Relaxed structures: Fm-3m Au(110) on Fm-3m Cs2ZrCl6(110)

6 cells of Au(110) on 1 of Cs2ZrCl6(110), with [1-1-1] along [1-10]; the film is strained by +2.4% and +2.4% in the plane and −2.7% along its normal. The learned potential PET-MAD placed the film on the substrate, for up to three pairs of terminations. DFT then relaxed up to 6 Å on each side of the interface, with the rest of the substrate held and the rest of the film rigid, and the same atoms of each slab alone.

The interface (Au48Cl30Cs10Zr5), relaxed in r2SCAN+rVV10:
93
Lattice="7.2954 0 0 0 10.3173 0 0 0 43.2" pbc="T T F"
Cl 5.493 0.005 6.606
Cl 1.792 10.313 6.602
Zr 7.294 0.001 8.252
Cl -0.001 2.478 8.33
Cl 7.291 7.84 8.329
Cs 3.649 2.443 8.435
Cs 3.65 7.871 8.422
Cl 1.71 10.316 10.083
Cl 5.577 10.315 10.084
Cl 1.916 5.163 10.223
Cl 5.38 5.152 10.225
Cs 0.002 2.556 11.973
Cl 3.641 2.687 12.014
Zr 3.648 5.16 12.001
Cl 3.649 7.633 12.011
Cs 0.004 7.764 11.973
Cl 1.898 5.159 13.745
Cl 5.397 5.159 13.745
Cl 1.75 0 13.893
Cl 5.546 0 13.893
Zr 0 0 15.643
Cl 0 2.475 15.643
Cs 3.648 2.579 15.643
Cs 3.648 7.738 15.643
Cl 0 7.843 15.643
Cl 1.75 0 17.392
Cl 5.546 0 17.392
Cl 1.898 5.159 17.541
Cl 5.397 5.159 17.541
Cs 7.295 2.583 19.284
Cl 3.645 2.687 19.306
Zr 3.647 5.157 19.292
Cl 3.648 7.628 19.308
Cs 7.294 7.732 19.283
Cl 5.538 0.001 21.116
Cl 1.904 5.159 21.064
Cl 5.389 5.154 21.065
Cl 1.748 10.312 21.117
Cl 0.005 2.465 22.919
Cl 7.28 7.845 22.916
Zr 7.29 10.314 22.855
Cs 3.637 2.609 23.011
Cs 3.649 7.7 23.013
Cl 5.467 0.022 24.548
Cl 1.818 10.286 24.547
Au 1.281 0.965 26.93
Au 3.728 2.581 26.905
Au 6.079 4.229 26.879
Au 1.187 6.057 26.879
Au 3.54 7.705 26.904
Au 5.986 9.319 26.928
Au 6.113 1.662 28.09
Au 1.237 3.49 28.082
Au 3.633 5.143 28.085
Au 6.029 6.796 28.081
Au 1.155 8.623 28.09
Au 3.634 10.302 28.156
Au 6.07 4.296 29.649
Au 1.198 5.992 29.649
Au 1.2 0.85 29.651
Au 3.639 2.571 29.668
Au 3.629 7.717 29.668
Au 6.069 9.437 29.65
Au 6.068 1.713 30.985
Au 1.199 3.425 30.986
Au 3.634 5.144 30.978
Au 6.069 6.863 30.986
Au 1.2 8.575 30.985
Au 3.634 10.303 31.003
Au 1.202 0.845 32.452
Au 3.633 2.565 32.452
Au 6.065 4.284 32.452
Au 1.202 6.004 32.452
Au 3.633 7.723 32.452
Au 6.065 9.443 32.452
Au 6.065 1.704 33.801
Au 1.202 3.423 33.801
Au 3.634 5.143 33.801
Au 6.065 6.862 33.801
Au 1.202 8.582 33.801
Au 3.634 10.301 33.801
Au 1.2 0.838 35.399
Au 3.632 2.557 35.399
Au 6.064 4.277 35.399
Au 1.2 5.996 35.399
Au 3.632 7.716 35.399
Au 6.064 9.435 35.399
Au 6.064 1.697 36.552
Au 1.201 3.417 36.552
Au 3.633 5.136 36.552
Au 6.064 6.856 36.552
Au 1.201 8.575 36.552
Au 3.633 10.295 36.552

The strained slab of Fm-3m Au(110) alone (Au48), relaxed in r2SCAN+rVV10:
48
Lattice="7.2954 0 0 0 10.3173 0 0 0 23.04" pbc="T T F"
Au 1.203 0.847 6.7
Au 3.634 2.566 6.7
Au 6.066 4.286 6.7
Au 1.203 6.005 6.7
Au 3.634 7.725 6.7
Au 6.066 9.444 6.7
Au 6.066 1.706 7.866
Au 1.202 3.426 7.866
Au 3.634 5.146 7.866
Au 6.066 6.865 7.866
Au 1.202 8.585 7.866
Au 3.634 10.304 7.866
Au 1.203 0.848 9.455
Au 3.634 2.568 9.455
Au 6.066 4.287 9.455
Au 1.203 6.007 9.455
Au 3.634 7.726 9.455
Au 6.066 9.446 9.455
Au 6.066 1.708 10.771
Au 1.202 3.428 10.771
Au 3.634 5.148 10.771
Au 6.066 6.867 10.771
Au 1.202 8.587 10.771
Au 3.634 10.306 10.771
Au 1.202 0.849 12.249
Au 3.633 2.569 12.249
Au 6.065 4.288 12.249
Au 1.202 6.008 12.249
Au 3.633 7.727 12.249
Au 6.065 9.447 12.249
Au 6.065 1.708 13.598
Au 1.202 3.427 13.598
Au 3.634 5.147 13.598
Au 6.065 6.866 13.598
Au 1.202 8.586 13.598
Au 3.634 10.305 13.598
Au 1.2 0.842 15.196
Au 3.632 2.561 15.196
Au 6.064 4.281 15.196
Au 1.2 6 15.196
Au 3.632 7.72 15.196
Au 6.064 9.439 15.196
Au 6.064 1.701 16.35
Au 1.201 3.421 16.35
Au 3.633 5.14 16.35
Au 6.064 6.86 16.35
Au 1.201 8.579 16.35
Au 3.633 10.299 16.35
